Computed properties of Sn5Se6 (R-3m)

This crystal was built from Sn5Te6 (R-3m; itself a constructed crystal) by replacing Te by Se.

r2SCAN+rVV10: meta-GGA DFT (VASP), gave the structure
rev-vdW-DF2: plane-wave DFT (VASP), relaxed for itself

Computing times, on virtual CPUs of a shared Intel Xeon server
Method | k-points | One run
r2SCAN+rVV10 (VASP) | 7×7×7 | 2.8 min on 12 CPUs
rev-vdW-DF2 (VASP) | 7×7×7 | 1.8 min on 8 CPUs
SCAN+rVV10 (VASP) | 7×7×7 | 3.8 min on 6 CPUs
SCAN (VASP) | 7×7×7 | 15 min on 2 CPUs
One run is the wall time to compute the 11-atom cell from scratch, at fixed geometry with those k-points, plus any analysis of its bands, orbitals and charges, which differs between methods.

The density of states is a broadened average over interpolated bands, and can be 20% or more from the value at the Fermi level itself.

The crystal is trigonal (R-3m). Its primitive cell in fractional coordinates:
a, b, c = 4.107, 4.107, 20.154 Å; α, β, γ = 95.85°, 95.85°, 60°
Sn 0 0 0
Sn 0.2739 0.2739 0.8218
Sn 0.7261 0.7261 0.1782
Sn 0.4536 0.4536 0.3607
Sn 0.5464 0.5464 0.6393
Se 0.0855 0.0855 0.2566
Se 0.9145 0.9145 0.7434
Se 0.1893 0.1893 0.568
Se 0.8107 0.8107 0.432
Se 0.3617 0.3617 0.085
Se 0.6383 0.6383 0.915

Property | r2SCAN+rVV10 | rev-vdW-DF2
Formation energy (eV/atom) | −0.423 | −0.429
Volume per atom (Å³) | 26.58 | 26.87
Density of states within 0.4 eV of E_F (states/eV per atom) | 0.39 | 0.45

It has no band gap in r2SCAN+rVV10, and the states at the Fermi level are mainly Se p and Sn s.